Relaxed structures from a DFT study of As on N's site in InAl7N8 (Cm)

They can include metastable forms and reference structures, such as a clean host or a free molecule. Learned potentials proposed many of the starting structures, and made any amorphous part.

A periodic cell (Al56AsIn8N63, charge +6), relaxed in r2SCAN:
128
Lattice="-10.1702 -6.3149 -0.003 10.1702 -6.3149 0.003 0.0301 -6.3149 10.9582" pbc="T T T"
Al 0.028 -9.484 0.032
In 5.092 -9.46 0.008
N 1.94 -9.449 0.012
In -10.137 -6.314 0.024
In -0.001 -6.315 0.011
Al 5.078 -6.315 0.031
N 7.04 -6.315 0.016
N 1.94 -3.181 0.012
In 5.093 -3.17 0.007
Al 0.028 -3.144 0.032
Al -5.924 -6.315 0.075
Al -2.527 -11.102 0.956
N -0.637 -10.935 1.015
Al 2.49 -10.941 1.016
Al -7.679 -8.004 1.013
N -0.611 -8.018 1.028
Al 2.564 -7.867 0.959
N -5.794 -7.833 1.029
N 4.44 -7.776 1.003
Al 7.643 -7.842 0.96
N 4.441 -4.853 1.003
N -5.795 -4.796 1.03
Al 2.564 -4.762 0.959
N -0.61 -4.611 1.027
N -0.637 -1.694 1.014
Al -2.386 -8.236 1.164
Al -2.386 -4.395 1.165
Al 5.067 -7.881 2.745
Al 5.067 -4.748 2.746
N -3.172 -11.064 2.769
Al 5.052 -11.076 2.757
Al -0.024 -11.028 2.774
N 1.876 -11.034 2.782
N -8.295 -7.91 2.778
Al -5.118 -7.869 2.754
N -3.19 -7.868 2.757
Al 0.04 -7.904 2.796
N 1.926 -7.915 2.765
N 6.999 -7.88 2.772
Al 10.147 -7.916 2.777
N -3.19 -4.762 2.757
Al 0.04 -4.725 2.796
N 1.926 -4.715 2.766
N -0.731 -9.468 3.542
N -5.804 -6.315 3.513
N 4.386 -6.315 3.502
N -0.731 -3.161 3.541
Al -2.497 -12.63 3.64
N -5.669 -9.463 3.643
N 4.501 -9.481 3.645
Al 2.498 -6.315 3.643
N -0.592 -12.629 3.682
Al 2.483 -12.63 3.652
Al -7.586 -9.47 3.652
Al -2.615 -9.472 3.662
Al 2.584 -9.474 3.654
Al 7.555 -9.473 3.665
Al -2.464 -6.315 3.655
N -0.559 -6.314 3.663
In 5.05 -6.315 5.441
In 0.014 -15.768 5.49
Al 0.034 -12.63 5.464
N 1.926 -12.63 5.515
N 6.97 -9.558 5.474
In 0.014 -9.491 5.49
N 2.11 -9.502 5.489
Al 5.015 -9.522 5.471
N -8.061 -9.443 5.486
Al -5.155 -9.424 5.469
N -3.201 -9.387 5.471
In -5.048 -6.316 5.456
N -2.941 -6.316 5.469
Al 0.001 -6.315 5.509
N 1.951 -6.315 5.5
N -2.963 -12.63 5.55
Al -2.651 -14.347 6.247
Al -2.651 -10.913 6.247
Al 2.595 -14.198 6.431
Al 2.595 -11.062 6.431
Al 7.658 -11.091 6.435
Al -7.629 -11.038 6.388
N -5.735 -10.923 6.442
N 4.435 -8.022 6.444
Al -2.513 -7.854 6.433
Al 2.542 -7.907 6.391
N 4.455 -10.957 6.495
N -5.715 -7.989 6.493
N -0.636 -7.794 6.492
N -0.636 -4.835 6.492
N -0.765 -14.035 6.578
N -0.765 -11.224 6.579
Al -1.646 -12.629 7.576
Al -5.153 -10.947 8.15
N 1.993 -14.207 8.236
Al 5.113 -14.203 8.231
N -3.146 -14.107 8.231
N -3.146 -11.154 8.232
N 1.993 -11.052 8.236
Al 5.114 -11.057 8.23
N -8.22 -11.045 8.218
N 7.043 -11.013 8.244
Al 5.017 -7.999 8.152
N -3.128 -7.932 8.242
Al 0.013 -7.882 8.222
N 1.951 -7.899 8.221
Al 0.013 -4.748 8.222
Al 0.153 -14.272 8.296
Al 0.153 -10.987 8.296
Al -7.794 -12.63 9.043
N -0.522 -12.63 8.965
N -5.738 -9.463 9.005
N 4.432 -9.482 9.007
N -0.622 -6.315 9.019
Al 2.55 -15.778 9.139
Al 2.649 -12.63 9.14
N 4.561 -12.63 9.149
Al 7.626 -12.63 9.137
Al 2.55 -9.482 9.139
Al -2.418 -15.82 9.152
N -0.526 -15.794 9.154
N -5.393 -12.63 9.161
N -0.527 -9.465 9.154
Al -2.419 -9.441 9.153
As -3.418 -12.631 9.443
N -7.865 -12.63 10.929
N -2.93 -15.802 10.951
N 2.131 -12.63 10.956
N -2.93 -9.458 10.952

A periodic cell (Al28AsIn4N31, charge +5, atomic moments summing to 0.6 μB), relaxed in r2SCAN:
64
Lattice="-5.0701 6.3149 5.4776 5.0701 6.3149 -5.4776 -5.1002 6.3149 -5.4806" pbc="T T T"
Al -0.01 11.153 -8.142
N -0.867 9.52 -7.576
Al -2.515 12.724 -7.272
N -0.631 12.682 -7.302
Al -2.778 9.457 -7.129
N -2.865 6.344 -5.499
Al -0.779 6.339 -5.482
In -5.002 6.393 -5.523
N 2.091 9.405 -5.499
In -0.023 9.488 -5.541
Al -0.111 12.622 -5.468
N -3.018 12.651 -5.468
N -3.206 15.821 -5.47
N -3.241 9.505 -5.389
As 2.427 5.424 -4.582
Al -2.541 14.252 -4.592
N -0.723 7.852 -4.486
N -5.791 10.988 -4.467
Al -2.576 11.063 -4.539
N -0.713 11.154 -4.505
N -5.837 14.414 -4.465
N -5.87 17.324 -4.474
N -5.683 8.029 -4.45
Al -2.606 7.983 -4.444
Al 2.66 8.098 -4.332
N 1.927 4.79 -2.818
Al -0.04 7.906 -2.758
Al -0.014 11.06 -2.784
N -3.185 14.25 -2.753
N -3.216 4.708 -2.734
Al -0.074 4.791 -2.749
N -3.194 7.927 -2.669
N 1.872 7.937 -2.67
Al -5.083 7.959 -2.675
N -3.199 11.037 -2.705
Al -5.123 11.055 -2.726
Al -5.075 14.197 -2.722
Al -2.477 12.64 -2.211
N -0.719 6.347 -1.977
Al -7.634 12.649 -1.95
N -0.664 12.658 -1.974
Al -2.606 6.305 -1.871
N -5.806 9.514 -1.944
N -0.593 9.504 -1.871
N -5.716 12.663 -1.86
Al -2.481 3.159 -1.837
N -0.545 3.195 -1.822
Al -7.681 9.543 -1.815
Al -2.488 9.478 -1.802
N -3.239 6.16 -0.069
Al 0.031 9.463 -0.134
Al -0.063 3.217 0.05
In -0.019 6.341 -0.021
In -5.014 9.516 -0.013
N -2.905 9.34 0.061
Al -2.696 7.622 0.805
Al -2.558 4.699 0.921
N -5.74 7.81 0.98
Al -7.662 10.997 0.975
N -5.786 11.146 1.009
Al -1.792 9.558 1.656
N -3.191 4.774 2.719
Al -5.096 7.942 2.704
N -3.146 7.97 2.67

A periodic cell (Al56AsIn8N63, charge +5, atomic moments summing to 0.6 μB), relaxed in r2SCAN:
128
Lattice="-10.1702 -6.3149 -0.003 10.1702 -6.3149 0.003 0.0301 -6.3149 10.9582" pbc="T T T"
N 1.906 -9.444 0.017
N -7.942 -6.297 0.003
Al -5.879 -6.309 0.007
N 2.147 -6.322 0.002
N -2.94 -3.24 0.017
N 1.94 -3.174 0.016
Al 0.022 -3.133 0.007
N -2.893 -9.652 0.065
Al -2.704 -11.36 0.836
As -2.654 -7.207 0.918
Al 2.593 -4.736 0.95
Al 2.509 -10.961 1.009
N -0.708 -10.877 1.019
Al -7.679 -7.974 0.994
Al 7.651 -7.956 0.951
N -0.78 -7.946 1.015
Al 2.574 -7.885 0.958
N -5.781 -7.819 1.02
N 4.428 -7.817 1.015
N 4.477 -4.86 0.985
N -5.784 -4.815 1.042
N -0.559 -4.599 1.042
N -0.626 -1.666 1.004
Al -2.373 -4.522 1.182
Al -1.772 -9.411 1.661
N -3.125 -11.007 2.693
Al -5.16 -7.852 2.748
N -3.143 -7.842 2.67
Al 5.061 -4.752 2.735
Al 0.02 -11.08 2.789
N 1.885 -11.015 2.784
Al 5.058 -11.048 2.777
N -8.263 -7.909 2.78
N 1.9 -7.895 2.753
Al 5.087 -7.879 2.752
N 7.013 -7.866 2.751
Al 10.167 -7.911 2.773
Al 0.044 -7.798 2.819
N -3.187 -4.722 2.825
Al 0.077 -4.679 2.798
N 1.968 -4.704 2.765
N -0.845 -9.425 3.391
N -5.789 -6.301 3.523
N 4.411 -6.31 3.512
N -0.713 -3.148 3.524
Al -2.481 -12.641 3.659
N -0.576 -12.622 3.662
Al 2.491 -12.627 3.674
Al -7.553 -9.463 3.666
N -5.593 -9.458 3.663
Al 2.605 -9.454 3.663
N 4.51 -9.459 3.669
Al 7.575 -9.428 3.713
N -0.561 -6.267 3.677
Al 2.529 -6.297 3.661
Al -2.455 -6.234 3.724
Al -2.764 -9.505 3.833
In -0.003 -9.463 5.445
N -2.965 -12.625 5.478
Al -0.005 -12.629 5.519
N 1.932 -12.624 5.504
In 5.085 -12.621 5.498
In -10.134 -9.466 5.479
N -8.023 -9.464 5.477
N 2.091 -9.472 5.461
Al 5.061 -9.473 5.524
N 7.012 -9.481 5.52
N -2.971 -6.328 5.495
Al 0.011 -6.3 5.536
N 1.948 -6.314 5.495
In 5.087 -6.326 5.484
Al -5.16 -9.468 5.557
N -3.197 -9.461 5.581
Al -2.533 -14.24 6.389
Al 2.56 -14.197 6.433
Al 7.636 -11.055 6.446
Al -7.614 -11.047 6.417
Al -2.54 -11.047 6.415
Al 2.556 -11.047 6.427
Al 2.551 -7.902 6.417
N -0.663 -14.087 6.488
N -0.665 -11.148 6.473
N -5.742 -10.954 6.497
N 4.428 -10.929 6.499
N -5.742 -7.994 6.502
N 4.426 -8.012 6.496
Al -2.531 -7.878 6.464
N -0.655 -7.784 6.47
N -0.659 -4.842 6.478
N -3.175 -14.266 8.244
Al 0.04 -14.206 8.198
N 1.925 -14.193 8.241
N -8.27 -11.051 8.222
N -3.176 -11.052 8.239
N 1.927 -11.069 8.239
Al -5.104 -11.048 8.233
Al 0.038 -11.035 8.207
Al 5.087 -11.042 8.237
N -3.158 -7.954 8.245
Al -5.079 -7.921 8.232
Al 0.002 -7.893 8.218
N 1.905 -7.898 8.224
Al 5.063 -7.927 8.235
Al -0.002 -4.76 8.199
N 7.01 -11.057 8.257
Al -2.472 -12.66 8.747
Al -7.632 -12.633 9.015
N -0.672 -12.632 8.999
N -5.765 -9.486 9.012
N 4.414 -9.478 9.025
N -0.677 -6.315 9.008
Al -2.467 -15.833 9.139
N -0.562 -15.782 9.099
Al 2.526 -15.782 9.101
Al 7.588 -12.678 9.088
N -5.697 -12.639 9.117
Al 2.623 -12.632 9.103
N 4.523 -12.644 9.126
Al -2.456 -9.496 9.133
N -0.55 -9.481 9.142
Al 2.525 -9.48 9.123
Al 0.077 -15.795 10.833
N 6.989 -12.822 10.908
In -10.088 -12.622 10.933
In 0.114 -12.559 10.915
In -4.991 -15.773 10.951
Al 5.031 -12.685 10.956
In -5.025 -9.493 10.951

A periodic cell (Al28AsIn4N31, charge +5, atomic moments summing to 0.6 μB), relaxed in r2SCAN:
64
Lattice="-5.0701 6.3149 5.4776 5.0701 6.3149 -5.4776 -5.1002 6.3149 -5.4806" pbc="T T T"
Al 0.059 11.133 -8.068
N -0.873 9.533 -7.592
Al -2.495 12.7 -7.276
N -0.61 12.674 -7.289
Al -2.745 9.383 -7.2
Al -0.921 6.369 -5.508
N 2.054 9.423 -5.509
In -0.061 9.47 -5.546
N -3.023 12.63 -5.478
Al -0.073 12.627 -5.452
N -3.119 15.74 -5.511
N -3.261 9.482 -5.442
As 1.68 5.527 -4.605
Al -2.588 11.039 -4.567
Al -2.531 14.214 -4.589
N -0.8 7.864 -4.486
N -5.762 8.015 -4.454
N -5.806 10.969 -4.48
N -0.72 11.154 -4.516
N -5.855 14.434 -4.476
N -5.3 17.198 -4.477
Al -2.67 7.979 -4.444
Al 2.571 8.1 -4.352
N 1.999 4.795 -2.832
Al -0.06 7.892 -2.776
Al -0.037 11.03 -2.792
N -3.219 14.243 -2.761
N -3.132 4.71 -2.669
Al -0.067 4.775 -2.678
Al -5.101 7.942 -2.689
N -3.218 7.924 -2.665
N 1.862 7.915 -2.665
N -3.222 11.019 -2.728
Al -5.142 11.056 -2.738
Al -5.132 14.216 -2.743
Al -2.523 12.623 -2.227
N -0.712 6.339 -1.974
N -5.802 9.508 -1.96
Al -7.699 12.602 -1.957
N -0.711 12.632 -2.009
N -0.597 9.477 -1.873
N -5.773 12.661 -1.88
Al -2.488 3.139 -1.836
N -0.567 3.173 -1.841
Al -2.59 6.328 -1.836
Al -7.665 9.515 -1.84
Al -2.495 9.477 -1.798
Al 0.105 9.364 -0.165
In -0.109 12.681 -0.053
Al -0.079 3.198 0.037
N -3.209 6.228 -0.024
In -0.031 6.341 0.001
In -5.046 9.457 -0.039
N -7.966 12.596 0.004
N -2.896 9.391 0.062
Al -2.575 4.713 0.913
Al -2.649 7.709 0.887
N -5.176 11.345 0.925
N -5.741 7.806 0.989
Al -8.32 10.98 0.959
Al -1.722 9.919 1.49
N -3.216 4.729 2.711
Al -5.107 7.91 2.712
N -3.212 7.888 2.72

A periodic cell (Al56AsIn8N63, charge +5, atomic moments summing to 0.6 μB), relaxed in r2SCAN:
128
Lattice="-10.1702 -6.3149 -0.003 10.1702 -6.3149 0.003 0.0301 -6.3149 10.9582" pbc="T T T"
N -7.934 -6.351 0.026
Al 5.041 -6.361 0.017
N 2.112 -6.326 0.003
N -2.929 -3.193 0.024
N 1.905 -3.214 0.003
N -2.91 -9.645 0.066
Al -2.626 -11.287 0.919
N -5.181 -7.622 0.95
As -3.386 -7.082 0.893
N -0.705 -10.855 1.032
Al 2.504 -10.95 1.045
N -0.43 -8.052 1.02
Al -8.214 -7.972 0.963
Al 2.569 -7.884 0.959
Al 7.694 -7.931 0.965
N 4.441 -7.798 1.023
N 4.451 -4.86 1.009
Al 2.566 -4.77 0.954
N -0.637 -4.641 1.04
N -0.481 -1.668 0.994
N -5.803 -4.798 1.054
Al -2.449 -4.524 1.174
Al -1.83 -9.046 1.517
N -3.167 -11.072 2.75
N -3.107 -7.835 2.673
Al -0.037 -14.221 2.835
Al 5.059 -11.056 2.787
Al -0.017 -11.044 2.782
N 1.871 -11.015 2.802
N -8.266 -7.914 2.793
Al -5.132 -7.87 2.832
N 1.979 -7.909 2.791
Al 5.094 -7.884 2.759
N 7.039 -7.888 2.757
Al 0.126 -7.836 2.792
Al 5.064 -4.772 2.755
N -3.184 -4.742 2.849
Al 0.055 -4.708 2.786
N 1.951 -4.718 2.763
N -0.837 -9.417 3.396
N -5.804 -6.315 3.522
N 4.418 -6.319 3.531
N -0.714 -3.166 3.529
N -5.625 -9.466 3.648
Al -2.496 -12.656 3.684
N -0.586 -12.614 3.674
Al 2.478 -12.619 3.682
Al -7.566 -9.486 3.662
Al 2.628 -9.46 3.684
N 4.534 -9.471 3.683
Al 7.576 -9.448 3.729
Al -2.412 -6.265 3.719
N -0.526 -6.298 3.67
Al 2.54 -6.31 3.674
Al -2.685 -9.58 3.806
In 0.004 -9.467 5.433
N -2.96 -12.644 5.506
Al -0.006 -12.631 5.53
N 1.933 -12.634 5.509
In 5.099 -12.619 5.5
In -10.129 -9.476 5.486
N -8.019 -9.471 5.476
Al -5.143 -9.473 5.55
N 2.102 -9.485 5.476
Al 5.074 -9.479 5.537
N 7.02 -9.488 5.535
N -2.96 -6.333 5.488
Al 0.022 -6.313 5.529
N 1.959 -6.321 5.508
In 5.093 -6.335 5.498
N -3.187 -9.472 5.552
Al -2.524 -14.253 6.411
Al 2.568 -14.204 6.435
Al -7.605 -11.053 6.415
Al -2.536 -11.053 6.418
Al 2.558 -11.058 6.433
Al 2.555 -7.913 6.417
N -0.653 -14.098 6.498
N -0.663 -11.148 6.471
Al 7.646 -11.064 6.451
N -5.734 -10.951 6.494
N 4.432 -10.936 6.506
N -5.731 -7.998 6.496
N 4.429 -8.022 6.509
Al -2.525 -7.887 6.451
N -0.652 -7.793 6.464
N -0.651 -4.853 6.473
Al 0.054 -14.218 8.212
N 1.943 -14.203 8.242
N -8.264 -11.061 8.22
N -3.177 -11.061 8.245
Al 0.04 -11.057 8.202
N 1.929 -11.082 8.238
Al -5.101 -11.047 8.231
Al 5.093 -11.045 8.24
Al -5.072 -7.917 8.232
N -3.153 -7.944 8.242
Al -0.009 -7.909 8.206
N 1.892 -7.917 8.223
Al 5.066 -7.926 8.244
Al 0.003 -4.749 8.191
N -3.175 -14.271 8.268
N 7.015 -11.049 8.263
Al -2.455 -12.665 8.755
Al -7.648 -12.652 8.986
N -0.661 -12.638 8.985
N -5.742 -9.487 9.004
N 4.395 -9.476 9.03
N -0.677 -6.322 8.975
N -0.532 -15.794 9.127
Al 2.551 -15.795 9.098
Al 7.584 -12.665 9.099
N -5.725 -12.635 9.106
Al 2.62 -12.64 9.128
N 4.539 -12.641 9.145
Al -2.477 -9.494 9.125
N -0.572 -9.497 9.121
Al 2.509 -9.496 9.111
Al -2.44 -15.833 9.169
In -0.003 -18.843 10.902
Al 0.16 -15.78 10.882
Al -5.936 -12.58 10.944
In 0.029 -12.638 10.945
Al -0.019 -9.536 10.927
In 5.16 -9.523 10.94
N 2.021 -15.8 10.956
N 7.053 -12.766 10.952
In -5.034 -9.478 10.954

A periodic cell (Al28AsIn4N31, charge +5, atomic moments summing to 0.6 μB), relaxed in r2SCAN:
64
Lattice="-5.0701 6.3149 5.4776 5.0701 6.3149 -5.4776 -5.1002 6.3149 -5.4806" pbc="T T T"
Al -0.051 11.03 -8.101
N -0.758 9.465 -7.361
Al -2.636 9.436 -7.251
Al -2.539 12.617 -7.279
N -0.637 12.615 -7.228
Al -2.597 15.777 -7.244
N -3.266 9.385 -5.481
Al -0.933 6.3 -5.39
In 4.938 6.297 -5.355
In -0.056 9.463 -5.404
N 2.051 9.548 -5.424
N -3.012 12.595 -5.421
Al -0.055 12.611 -5.407
N -3.239 15.785 -5.433
Al -2.674 10.902 -4.664
Al -2.663 14.247 -4.635
N -0.803 7.823 -4.392
Al -2.681 7.94 -4.426
N -5.793 8.009 -4.406
N -5.751 10.937 -4.398
N -5.763 14.29 -4.422
N -5.751 17.205 -4.401
Al 2.555 8.169 -4.334
N -0.792 11.206 -4.335
Al -1.786 12.498 -3.045
N -3.094 11.01 -2.81
N 1.858 4.734 -2.665
Al -0.07 4.769 -2.689
Al -0.074 7.824 -2.683
N -3.25 7.903 -2.652
N 1.857 7.866 -2.659
Al 0.082 10.837 -2.695
Al -5.032 10.975 -2.698
Al -5.179 14.261 -2.701
N -3.243 4.687 -2.649
Al -5.13 7.89 -2.633
N -3.132 14.128 -2.588
N -0.256 12.595 -1.963
N -0.77 6.294 -1.919
N -5.795 9.467 -1.888
Al -8.312 12.612 -1.864
N -0.616 3.182 -1.757
Al -2.651 6.307 -1.789
N -0.607 9.408 -1.757
Al -2.508 9.457 -1.812
Al -2.499 3.205 -1.749
N -5.226 12.628 -1.635
As -3.442 12.923 -1.087
In -0.031 6.287 0.01
N -3.018 9.433 0.024
N -7.991 12.603 0.008
Al -0.077 3.164 0.066
N -3.201 6.307 0.068
In -5.126 9.44 0.074
Al -0.055 9.423 0.05
Al -2.513 4.786 0.99
Al -2.536 7.837 0.95
Al -7.738 10.959 1.052
N -5.855 11.092 1.078
N -5.895 7.686 1.163
Al -2.448 10.693 1.193
N -3.162 7.926 2.736
N -3.139 4.666 2.766
Al -5.034 8.036 2.791

A periodic cell (Al28AsIn4N31, charge +6), relaxed in HSE06:
64
Lattice="-5.0701 6.3149 5.4776 5.0701 6.3149 -5.4776 -5.1002 6.3149 -5.4806" pbc="T T T"
Al 0.131 11.172 -8.024
N -0.826 9.552 -7.553
Al -2.604 15.834 -7.358
Al -2.482 12.688 -7.316
N -0.589 12.698 -7.282
Al -2.744 9.421 -7.175
N -2.875 6.295 -5.46
Al -0.894 6.364 -5.488
In 4.995 6.373 -5.516
In -0.042 9.475 -5.518
N 2.065 9.474 -5.514
N -3.017 12.644 -5.504
N -3.076 15.745 -5.526
N -3.235 9.503 -5.417
Al -0.066 12.636 -5.443
Al -2.574 11.067 -4.565
Al -2.532 14.204 -4.586
N -0.773 7.865 -4.484
N -5.707 8.033 -4.46
N -5.795 11.007 -4.485
N -0.705 11.163 -4.515
N -5.876 14.476 -4.482
N -5.216 17.213 -4.451
Al -2.645 7.996 -4.427
Al 2.655 8.198 -4.362
N 2.022 4.753 -2.852
Al -0.036 7.9 -2.786
Al -0.023 11.06 -2.791
N -3.21 14.268 -2.766
N -3.076 4.749 -2.651
Al -0.076 4.78 -2.653
N 1.887 7.891 -2.74
Al -5.067 7.955 -2.691
Al -5.135 11.088 -2.746
N -3.212 11.068 -2.72
Al -5.113 14.217 -2.72
N -3.183 7.983 -2.624
Al -2.504 12.664 -2.211
N -0.676 6.363 -1.959
N -5.799 9.522 -2.001
N -0.695 12.648 -1.983
N -0.579 9.494 -1.868
Al -7.682 12.621 -1.943
N -5.759 12.674 -1.866
Al -2.462 3.162 -1.832
N -0.549 3.183 -1.817
Al -2.549 6.377 -1.823
Al -2.473 9.559 -1.808
Al 0.142 9.395 -0.174
In -5.227 9.439 -0.053
Al -0.046 3.23 0.047
N -3.195 6.319 -0.018
In -0.019 6.374 0.01
N -2.904 9.717 0.161
As -3.367 11.472 0.793
Al -2.564 4.773 0.909
Al -2.681 7.789 0.927
N -5.187 11.292 0.943
N -5.73 7.795 1.021
Al -8.253 10.989 0.972
Al -1.528 9.865 1.624
N -3.206 4.753 2.707
Al -5.092 7.926 2.744
N -3.192 7.923 2.74

A periodic cell (Al28AsIn4N31, charge +5, net moment 1 μB), relaxed in HSE06:
64
Lattice="-5.0701 6.3149 5.4776 5.0701 6.3149 -5.4776 -5.1002 6.3149 -5.4806" pbc="T T T"
Al -0.014 11.153 -8.146
N -0.862 9.519 -7.568
Al -2.516 12.721 -7.274
N -0.633 12.681 -7.3
Al -2.775 9.452 -7.133
N -2.871 6.346 -5.502
Al -0.785 6.34 -5.482
In -5 6.391 -5.522
N 2.083 9.399 -5.501
In -0.024 9.48 -5.541
Al -0.112 12.621 -5.465
N -3.02 12.653 -5.469
N -3.211 15.824 -5.468
N -3.24 9.503 -5.392
As 2.43 5.425 -4.566
Al -2.54 14.256 -4.595
N -0.724 7.855 -4.488
N -5.677 8.023 -4.452
N -5.792 10.99 -4.469
Al -2.579 11.063 -4.54
N -0.714 11.145 -4.51
N -5.834 14.405 -4.471
N -5.886 17.339 -4.48
Al -2.607 7.984 -4.439
Al 2.668 8.108 -4.327
Al -0.075 4.791 -2.751
N 1.934 4.787 -2.833
Al -0.041 7.904 -2.757
Al -0.016 11.062 -2.786
N -3.184 14.25 -2.754
N -3.221 4.706 -2.732
N -3.193 7.93 -2.665
N 1.875 7.938 -2.67
Al -5.081 7.959 -2.673
N -3.199 11.041 -2.705
Al -5.126 11.052 -2.726
Al -5.076 14.195 -2.724
Al -2.471 12.642 -2.218
N -0.717 6.346 -1.972
Al -7.634 12.649 -1.958
N -0.659 12.66 -1.967
Al -2.607 6.305 -1.872
N -5.803 9.512 -1.935
N -0.592 9.504 -1.871
N -5.719 12.662 -1.861
Al -2.478 3.159 -1.837
N -0.544 3.195 -1.821
Al -7.681 9.545 -1.811
Al -2.489 9.482 -1.795
N -3.239 6.155 -0.069
Al 0.027 9.468 -0.132
In -0.018 6.34 -0.019
In -5.011 9.521 -0.005
Al -0.063 3.217 0.051
N -2.906 9.349 0.07
Al -2.701 7.625 0.797
Al -2.561 4.693 0.919
N -5.738 7.814 0.976
Al -7.663 10.997 0.978
N -5.788 11.146 1.008
Al -1.774 9.55 1.658
N -3.193 4.773 2.717
Al -5.095 7.944 2.7
N -3.145 7.968 2.667

A periodic cell (Al28AsIn4N31, charge +4), relaxed in HSE06:
64
Lattice="-5.0701 6.3149 5.4776 5.0701 6.3149 -5.4776 -5.1002 6.3149 -5.4806" pbc="T T T"
Al 0.122 11.111 -7.991
N -0.796 9.524 -7.529
Al -2.49 12.628 -7.266
N -0.579 12.673 -7.27
Al -2.62 15.812 -7.309
Al -2.684 9.38 -7.137
Al -0.901 6.369 -5.515
In 4.987 6.381 -5.536
N 2.088 9.43 -5.488
In -0.022 9.454 -5.517
In -5.092 12.653 -5.485
N -2.992 12.654 -5.458
N -3.146 15.746 -5.495
N -3.224 9.444 -5.384
Al -0.044 12.656 -5.433
Al -2.554 11.045 -4.598
Al -2.539 14.216 -4.557
N -0.776 7.857 -4.471
N -5.801 10.972 -4.498
N -0.674 11.161 -4.523
N -5.838 14.389 -4.511
N -5.685 8.029 -4.443
Al -2.648 7.967 -4.407
N -5.273 17.241 -4.416
Al 2.667 8.126 -4.33
Al -0.02 7.873 -2.77
N -3.217 10.999 -2.835
Al -5.137 11.059 -2.765
Al -0.041 11.05 -2.782
Al -5.143 14.247 -2.767
N -3.222 14.255 -2.76
Al 0.126 4.789 -2.693
Al -5.07 7.937 -2.665
N 1.9 7.874 -2.693
N -3.094 4.729 -2.633
N -3.182 7.935 -2.611
N 2.004 4.665 -2.505
Al -2.635 12.604 -2.129
N -0.661 6.319 -1.979
N -5.803 9.51 -1.957
Al -7.693 12.602 -1.958
N -0.755 12.63 -1.993
Al -2.469 9.539 -1.867
N -0.577 9.476 -1.863
N -5.79 12.668 -1.906
Al -2.45 3.138 -1.83
N -0.554 3.187 -1.844
Al -2.524 6.342 -1.804
Al 0.03 9.391 -0.093
Al -0.031 3.213 0.026
N -3.168 6.342 0.014
In -5.127 9.499 -0.014
N -2.869 9.811 0.04
N -7.949 12.586 0.023
As -3.325 11.799 0.181
Al -2.562 4.752 0.921
N -5.03 11.403 0.882
N -5.724 7.835 1.002
Al -2.576 7.824 0.975
Al -8.296 10.98 0.992
Al -1.906 10.448 1.603
N -3.216 4.726 2.718
Al -5.114 7.914 2.742
N -3.215 7.891 2.753

A periodic cell (Al28AsIn4N31, charge +3, net moment 1 μB), relaxed in HSE06:
64
Lattice="-5.0701 6.3149 5.4776 5.0701 6.3149 -5.4776 -5.1002 6.3149 -5.4806" pbc="T T T"
Al 0.006 11.044 -8.033
N -0.729 9.45 -7.424
Al -2.48 12.627 -7.271
N -0.586 12.652 -7.274
Al -2.621 15.821 -7.278
Al -2.609 9.394 -7.212
Al -0.939 6.399 -5.52
In 4.973 6.38 -5.532
In 0.01 9.45 -5.468
N 2.115 9.488 -5.491
In -5.073 12.612 -5.501
N -2.973 12.638 -5.462
N -3.19 15.754 -5.491
N -3.221 9.466 -5.433
Al -2.551 11.036 -4.578
Al -2.532 14.235 -4.581
N -5.78 10.949 -4.484
N -0.679 11.168 -4.497
N -5.756 14.29 -4.482
N -0.825 7.872 -4.444
N -5.696 8.035 -4.448
Al -2.682 7.988 -4.423
N -5.395 17.221 -4.441
Al 2.651 8.192 -4.326
Al -0.047 7.872 -2.756
N -3.215 11.006 -2.761
Al -0.04 11.04 -2.766
N -3.193 14.267 -2.783
N -3.167 4.722 -2.66
Al 0.145 4.796 -2.721
Al -5.089 7.925 -2.659
N 1.889 7.888 -2.677
Al -5.147 11.048 -2.743
Al -5.118 14.221 -2.743
N 2.037 4.681 -2.583
N -3.209 7.917 -2.64
Al -2.585 12.642 -2.165
N -0.681 6.297 -1.993
Al -7.708 12.604 -1.969
N -0.726 12.647 -2.002
N -0.559 3.206 -1.874
N -5.808 9.499 -1.927
N -5.813 12.645 -1.901
Al -2.468 3.16 -1.847
Al -2.568 6.317 -1.816
Al -2.484 9.479 -1.813
N -0.586 9.47 -1.848
Al -0.022 9.351 -0.054
Al -0.028 3.213 0.001
Al -5.104 6.341 0.046
N -3.162 6.304 0.014
N -2.853 9.414 0.039
In -4.98 9.521 -0.016
N -7.981 12.589 0.019
As -3.428 12.352 0.202
N -4.991 11.475 0.846
Al -2.545 4.768 0.922
Al -2.521 7.814 0.946
N -5.726 7.864 0.976
Al -8.339 10.982 0.981
Al -2.18 10.665 1.251
N -3.215 4.716 2.722
Al -5.09 7.931 2.712
N -3.202 7.881 2.747
